Relaxed surfaces of NaSr2Ru2Si2 (I4/mmm)

Miller indices refer to the conventional cell with roughly a = 4.2 Å, c = 20.4 Å. A slab's termination, or an adsorbate's site, needn't be the most stable one. Unless it was free, the lattice is the bulk crystal's, which may come from another functional.

A (001) slab (2 Na, 4 Ru, 4 Si and 4 Sr atoms), relaxed in r2SCAN with the first 6 atoms held:
14
Lattice="4.2782 0 0 0 4.2782 0 0 0 32.7073" pbc="T T F"
Ru 2.139 0 12.665
Ru 0 2.139 12.665
Si 2.139 2.139 13.694
Sr 0 0 15.078
Na 2.139 2.139 17.63
Sr 0 0 20.181
Na 0 0 7.452
Sr 2.139 2.139 10.237
Si 0 0 11.648
Si 2.139 2.139 21.543
Ru 2.139 0 22.586
Ru 0 2.139 22.586
Si 0 0 23.637
Sr 2.139 2.139 24.957

A (101) slab (4 Na, 8 Ru, 8 Si and 8 Sr atoms), relaxed in r2SCAN:
28
Lattice="4.2782 0 0 -2.1391 10.1573 0 0 0 31.0541" pbc="T T F"
Sr 2.139 2.623 7.662
Ru 0 4.76 8.421
Na 2.139 8.882 8.524
Si 2.139 5.738 8.62
Si 0 3.169 10.109
Ru 2.139 4.147 10.388
Sr 0 6.53 10.954
Sr 2.139 1.216 11.758
Ru 0 3.594 12.427
Si 2.139 4.592 12.7
Na 2.139 8.453 13.503
Si 0 2.057 14.237
Ru 2.139 3.066 14.499
Sr 0 5.432 15.073
Sr 2.139 0.221 15.982
Ru 0 2.586 16.555
Si 2.139 3.595 16.818
Na 2.139 7.357 17.551
Si 0 1.061 18.354
Ru 2.139 2.059 18.628
Sr 0 4.437 19.296
Sr 0 9.28 20.1
Ru 0 1.506 20.666
Si 2.139 2.483 20.945
Si 2.139 10.072 22.434
Na 2.139 6.928 22.53
Ru 2.139 0.892 22.633
Sr 0 3.03 23.392

A (103) slab (4 Na, 8 Ru, 8 Si and 8 Sr atoms), relaxed in r2SCAN:
28
Lattice="4.2782 0 0 -2.1391 11.8227 0 0 0 29.0926" pbc="T T F"
Si 0 3.463 7.884
Ru 2.139 4.243 8.479
Sr 2.139 1.192 8.773
Na 2.139 9.627 9.128
Sr 0 6.274 9.487
Ru 0 3.165 10.212
Si 2.139 4.031 10.802
Si 0 1.09 11.346
Ru 2.139 1.943 11.933
Sr 0 10.544 12.272
Na 2.139 7.171 12.574
Sr 0 3.935 13.329
Ru 0 0.719 13.678
Si 2.139 1.565 14.274
Si 2.139 10.47 14.819
Ru 0 11.316 15.415
Sr 0 8.099 15.764
Na 2.139 4.864 16.518
Sr 0 1.49 16.821
Ru 2.139 10.092 17.159
Si 0 10.945 17.746
Si 2.139 8.004 18.291
Ru 0 8.87 18.881
Sr 0 5.761 19.605
Na 2.139 2.408 19.965
Sr 2.139 10.843 20.32
Ru 2.139 7.791 20.613
Si 0 8.572 21.208

A (219) slab (12 Na, 24 Ru, 24 Si and 24 Sr atoms), relaxed in r2SCAN:
84
Lattice="9.5663 0 0 -2.8699 13.1424 0 0 0 32.2942" pbc="T T F"
Sr 6.779 3.38 7.763
Ru 5.89 0.682 8.134
Si 3.871 1.796 8.115
Na 5.753 7.41 8.247
Sr 4.825 11.365 8.456
Si -1.972 12.878 8.84
Ru 8.609 1.092 8.891
Sr 2.861 4.746 9.205
Ru 1.922 1.737 9.413
Si -0.001 3.147 9.453
Na 1.992 8.606 9.54
Sr 1.018 12.404 9.911
Ru 4.79 2.36 10.199
Si 6.711 0.921 10.276
Na -1.867 10.04 10.616
Sr -0.964 6.073 10.653
Ru 7.661 3.018 10.889
Si 5.745 4.408 10.875
Si 2.863 2.238 11.545
Ru 0.956 3.654 11.566
Sr 0.008 0.576 11.8
Sr 4.79 7.386 12.03
Ru 3.827 4.298 12.267
Si 1.918 5.698 12.277
Na 3.803 11.265 12.314
Si 8.614 3.538 12.981
Ru 6.694 4.939 12.985
Sr 5.732 1.868 13.189
Sr 0.943 8.661 13.427
Ru 0.003 5.586 13.682
Si 7.653 6.974 13.703
Na 0.062 12.501 13.837
Si 4.776 4.834 14.374
Ru 2.869 6.24 14.378
Sr 1.912 3.163 14.609
Sr 6.703 9.949 14.833
Ru 5.739 6.878 15.093
Si 3.829 8.276 15.1
Na 8.603 0.636 15.446
Si 0.962 6.127 15.78
Ru -0.958 7.514 15.8
Sr 7.641 4.453 16.029
Sr 2.882 11.233 16.265
Ru 1.914 8.172 16.494
Si -0.005 9.558 16.514
Na 4.79 1.907 16.848
Si 6.694 7.409 17.194
Ru 4.784 8.807 17.202
Sr 3.819 5.737 17.461
Sr -0.955 12.522 17.686
Ru -1.912 9.446 17.916
Si 5.747 10.851 17.92
Na 0.894 3.184 18.457
Si 2.87 8.712 18.592
Ru 0.953 10.1 18.612
Sr 0.014 7.024 18.867
Sr 7.661 0.675 19.105
Ru 3.829 10.747 19.309
Si 1.909 12.148 19.313
Na 6.72 4.421 19.98
Si -0.961 9.988 20.017
Ru 6.696 11.387 20.028
Sr 5.733 8.299 20.265
Sr 3.819 1.967 20.494
Si 0.963 0.305 20.75
Ru 0.001 12.031 20.728
Si 4.778 11.278 21.419
Ru 2.862 12.668 21.405
Sr 1.921 9.612 21.641
Na 2.824 5.646 21.678
Si 6.682 1.622 22.019
Ru 8.603 0.183 22.095
Sr -0.061 3.282 22.383
Na -1.036 7.08 22.754
Si 0.957 12.538 22.841
Ru 1.905 0.806 22.881
Sr -1.904 10.94 23.09
Ru 4.783 1.451 23.403
Si 2.928 2.808 23.454
Sr 5.698 4.321 23.838
Na 4.77 8.276 24.047
Si -0.044 0.747 24.179
Ru 7.503 1.861 24.16
Sr 3.743 12.306 24.531

A (107) slab (5 Na, 10 Ru, 10 Si and 10 Sr atoms), relaxed in r2SCAN with the first 14 atoms held:
35
Lattice="4.2782 0 0 -2.1391 17.9667 0 0 0 28.6704" pbc="T T F"
Na 2.139 10.836 12.429
Ru 0 0.961 13.02
Si 2.139 16.577 13.345
Sr 0 14.029 13.373
Sr 0 4.077 13.849
Si 2.139 1.53 13.877
Ru 0 17.145 14.202
Na 2.139 7.27 14.793
Ru 2.139 15.362 15.384
Sr 0 10.463 15.738
Si 2.139 13.011 15.709
Sr 0 0.512 16.213
Si 0 15.931 16.242
Ru 0 13.58 16.566
Na 2.139 17.517 7.626
Sr 2.139 3.134 8.608
Si 0 5.603 8.631
Ru 2.139 6.119 9.472
Na 2.139 14.13 9.865
Ru 0 4.472 10.678
Si 0 2.129 10.98
Sr 0 17.544 10.999
Sr 0 7.608 11.252
Si 2.139 5.056 11.539
Ru 2.139 2.709 11.823
Na 2.139 3.735 17.128
Ru 2.139 11.83 17.759
Si 2.139 9.47 18.007
Sr 0 6.956 18.251
Si 0 12.425 18.639
Sr 2.139 14.914 18.56
Ru 0 10.06 18.898
Ru 2.139 8.391 20.078
Si 0 8.888 20.924
Sr 2.139 11.348 20.912

A (105) slab (8 Na, 16 Ru, 16 Si and 16 Sr atoms), relaxed in r2SCAN:
56
Lattice="4.2782 0 0 0 29.1882 0 0 0 27.0956" pbc="T T F"
Na 0 25.863 7.626
Si 0 2.741 7.929
Si 2.139 17.435 8.003
Sr 2.139 0.313 8.247
Sr 0 15.027 8.328
Ru 2.139 3.366 8.688
Ru 0 18.037 8.779
Ru 0 1.923 10.124
Sr 0 5.109 10.175
Ru 2.139 16.551 10.176
Na 2.139 8.507 10.331
Sr 2.139 19.72 10.342
Na 0 23.117 10.337
Si 2.139 14.249 10.723
Si 0 28.845 10.739
Si 2.139 2.618 10.897
Sr 0 11.783 11.013
Si 0 17.243 10.981
Sr 2.139 26.344 11.007
Ru 2.139 0.328 11.503
Ru 0 14.936 11.529
Ru 2.139 13.311 12.891
Ru 0 27.898 12.884
Sr 0 1.916 13.366
Si 2.139 11.006 13.407
Sr 2.139 16.498 13.412
Si 0 25.597 13.42
Na 2.139 5.209 13.471
Na 0 19.762 13.624
Sr 0 8.472 13.684
Si 0 13.964 13.689
Sr 2.139 23.055 13.73
Si 2.139 28.562 13.676
Ru 0 11.66 14.205
Ru 2.139 26.26 14.212
Ru 2.139 10.035 15.566
Ru 0 24.642 15.593
Si 2.139 7.728 16.114
Sr 2.139 13.188 16.083
Sr 0 27.815 16.089
Si 0 22.352 16.199
Si 0 10.722 16.373
Si 2.139 25.313 16.356
Na 2.139 1.854 16.759
Sr 0 5.25 16.754
Na 0 16.464 16.764
Ru 0 8.419 16.92
Sr 2.139 19.861 16.92
Ru 2.139 23.047 16.971
Ru 2.139 6.933 18.317
Ru 0 21.604 18.408
Sr 2.139 9.943 18.767
Sr 0 24.658 18.849
Si 0 7.536 19.093
Si 2.139 22.23 19.167
Na 2.139 28.296 19.469

A (307) slab (9 Na, 18 Ru, 18 Si and 18 Sr atoms), relaxed in r2SCAN with the first 25 atoms held:
63
Lattice="4.2782 0 0 -2.1391 33.3402 0 0 0 27.1543" pbc="T T F"
Si 0 1.595 11.522
Sr 0 11.152 11.538
Sr 2.139 16.424 11.794
Si 2.139 25.981 11.809
Ru 2.139 2.515 11.984
Na 2.139 7.911 12.303
Ru 2.139 13.308 12.622
Si 0 23.182 12.797
Sr 0 32.738 12.812
Sr 0 4.67 13.068
Si 0 14.227 13.084
Ru 2.139 24.101 13.259
Na 2.139 29.497 13.577
Ru 0 1.554 13.896
Si 2.139 11.428 14.071
Sr 2.139 20.984 14.086
Sr 0 26.257 14.342
Si 2.139 2.473 14.358
Ru 0 12.347 14.533
Na 0 17.744 14.851
Ru 0 23.14 15.17
Si 2.139 33.014 15.345
Sr 0 9.23 15.36
Sr 2.139 14.503 15.616
Si 2.139 24.059 15.632
Sr 0 13.473 7.693
Si 0 3.591 7.797
Ru 2.139 4.435 8.303
Na 2.139 10.078 8.423
Sr 2.139 1.424 8.949
Ru 2.139 15.271 8.954
Si 0 25.023 9.027
Sr 0 6.584 9.18
Si 0 16.185 9.361
Ru 2.139 25.885 9.497
Na 0 19.16 9.947
Na 2.139 31.457 9.851
Ru 0 3.529 10.14
Si 2.139 13.335 10.244
Sr 2.139 22.866 10.242
Sr 0 28.057 10.342
Si 2.139 4.467 10.629
Ru 0 14.24 10.733
Ru 0 25.057 11.371
Ru 2.139 0.598 15.784
Ru 2.139 11.415 16.421
Si 0 21.187 16.526
Sr 0 30.938 16.812
Sr 0 2.789 16.912
Si 0 12.32 16.91
Ru 2.139 22.125 17.014
Na 2.139 6.495 17.208
Na 2.139 27.538 17.303
Ru 2.139 33.11 17.657
Si 2.139 9.47 17.794
Sr 2.139 19.071 17.974
Si 2.139 0.632 18.127
Ru 0 10.383 18.2
Sr 0 24.231 18.205
Na 0 15.576 18.731
Ru 0 21.22 18.851
Si 2.139 22.064 19.357
Sr 2.139 12.182 19.461

A (102) slab (6 Na, 12 Ru, 12 Si and 12 Sr atoms), relaxed in r2SCAN with the first 16 atoms held:
42
Lattice="4.2782 0 0 0 21.6239 0 0 0 27.1321" pbc="T T F"
Sr 0 9.77 11.629
Sr 2.139 15.048 11.574
Si 0 0.229 12.177
Ru 2.139 1.174 12.584
Na 2.139 6.58 12.584
Ru 2.139 11.986 12.584
Si 0 12.931 12.991
Sr 0 3.39 13.539
Sr 2.139 19.735 13.594
Si 2.139 10.195 14.141
Ru 0 0.328 14.548
Ru 0 11.139 14.548
Na 0 16.545 14.548
Si 2.139 1.272 14.955
Sr 2.139 13.356 15.503
Sr 0 8.077 15.558
Sr 0 11.865 7.654
Si 0 1.948 8.344
Na 2.139 8.51 8.583
Ru 2.139 2.827 8.784
Ru 2.139 13.735 8.807
Si 0 14.673 9.159
Sr 0 5.041 9.508
Na 0 17.701 9.623
Sr 2.139 21.462 9.635
Si 2.139 11.877 10.209
Ru 0 12.808 10.643
Ru 0 2.065 10.681
Si 2.139 3.026 11.1
Si 0 20.099 16.033
Ru 2.139 10.317 16.489
Ru 2.139 21.061 16.451
Si 0 11.248 16.923
Sr 0 1.663 17.497
Na 2.139 5.424 17.509
Sr 2.139 18.084 17.624
Si 2.139 8.452 17.973
Ru 0 9.391 18.325
Ru 0 20.298 18.348
Na 0 14.615 18.549
Si 2.139 21.178 18.788
Sr 2.139 11.26 19.478

A (102) slab (6 Na, 12 Ru, 12 Si and 12 Sr atoms), relaxed in r2SCAN with the first 17 atoms held:
42
Lattice="4.2782 0 0 0 21.6239 0 0 0 28.0011" pbc="T T F"
Ru 2.139 2.867 12.036
Na 2.139 8.273 12.036
Ru 2.139 13.679 12.036
Si 0 14.623 12.443
Sr 0 5.083 12.991
Sr 2.139 21.428 13.046
Si 2.139 11.887 13.594
Ru 0 2.02 14.001
Ru 0 12.832 14.001
Na 0 18.238 14.001
Si 2.139 2.965 14.408
Sr 0 9.77 15.01
Sr 2.139 15.048 14.955
Si 0 0.229 15.558
Ru 2.139 1.174 15.965
Na 2.139 6.58 15.965
Ru 2.139 11.986 15.965
Si 0 3.715 7.791
Na 2.139 10.857 7.97
Ru 2.139 4.585 8.248
Sr 0 6.812 8.966
Sr 2.139 1.614 9.067
Si 2.139 13.493 9.684
Ru 0 3.787 10.134
Ru 0 14.365 10.13
Na 0 19.983 10.157
Si 2.139 4.745 10.565
Sr 2.139 16.598 10.831
Sr 0 11.413 11.096
Si 0 1.916 11.613
Si 0 12.939 16.38
Sr 0 3.407 17.006
Sr 2.139 19.832 17.113
Si 2.139 10.116 17.429
Ru 0 0.416 17.865
Ru 0 11.078 17.864
Na 0 16.483 17.853
Si 2.139 1.288 18.304
Sr 2.139 13.246 18.946
Sr 0 8.098 19.02
Ru 2.139 10.265 19.752
Si 0 11.15 20.206
